Relaxed point defects in TiVC (I-42d)

Each is one defect in a periodic cell, named by the atoms that it adds and removes. Nearby atoms may have rearranged, and its site needn't be the most stable one. Unless it was free, the lattice is the bulk crystal's, which may come from another functional.

One interstitial C atom (C25Ti24V24), relaxed in r2SCAN with the lattice free:
73
Lattice="6.9859 -6.9973 0 6.8207 6.8323 0 -3.4104 -3.4161 9.0631" pbc="T T T"
C 1.793 -1.886 0.737
V 10.764 -1.944 0.748
V 9.955 1.695 0.748
C 5.119 1.801 0.737
Ti 7.243 -5.37 0.766
C 5.148 -5.225 0.751
V 3.875 -1.931 0.758
C 8.75 -1.857 0.751
Ti 6.656 -1.713 0.766
C 3.456 -0.042 0.786
Ti 7.165 1.506 0.767
V 3.038 1.846 0.758
Ti 6.568 5.241 0.767
V 1.952 -0.364 2.192
V 4.96 0.279 2.192
V 5.124 -6.599 2.255
Ti 5.329 -3.825 2.288
Ti 8.569 -3.257 2.288
Ti 1.672 -3.2 2.294
C 12.099 -1.779 2.263
C 5.213 -1.738 2.281
V 8.775 -0.483 2.255
C 8.62 1.529 2.263
C 1.699 1.653 2.281
Ti 5.24 3.115 2.294
V 7.342 -5.396 3.778
C 5.327 -5.274 3.78
Ti 3.224 -5.145 3.786
Ti 3.765 -1.889 3.804
Ti 10.675 -1.937 3.786
C 8.572 -1.808 3.78
C 1.67 -1.718 3.76
V 6.556 -1.686 3.778
V -0.34 -1.6 3.765
V 7.252 1.515 3.765
C 5.242 1.633 3.76
Ti 3.147 1.804 3.804
Ti 5.17 -6.69 5.302
C 8.678 -5.206 5.291
C 1.775 -5.121 5.281
V 5.344 -3.899 5.278
V 8.554 -3.183 5.278
V 1.643 -3.102 5.274
C 5.22 -1.876 5.291
C -1.683 -1.796 5.281
Ti 8.729 -0.392 5.302
Ti 1.827 -0.31 5.294
Ti 5.086 0.225 5.294
V 5.269 3.017 5.274
V 3.936 -8.821 6.784
Ti 7.26 -5.353 6.81
Ti 0.356 -5.301 6.792
C 5.155 -5.232 6.792
V 3.141 -5.093 6.784
V 3.844 -1.907 6.784
C 8.743 -1.85 6.792
C 1.831 -1.772 6.796
Ti 6.638 -1.729 6.81
Ti -0.264 -1.617 6.792
C 5.081 1.687 6.796
V 3.068 1.822 6.784
C 5.263 -8.607 8.302
V 1.952 -7.321 8.29
V 5.125 -6.593 8.29
C 1.815 -5.307 8.302
Ti 5.324 -3.814 8.316
Ti 8.574 -3.268 8.316
C 5.177 -1.72 8.307
V 1.873 -0.383 8.271
V 5.039 0.298 8.271
C 1.735 1.635 8.307
Ti -1.517 -3.723 8.357
Ti 1.609 -3.194 8.357
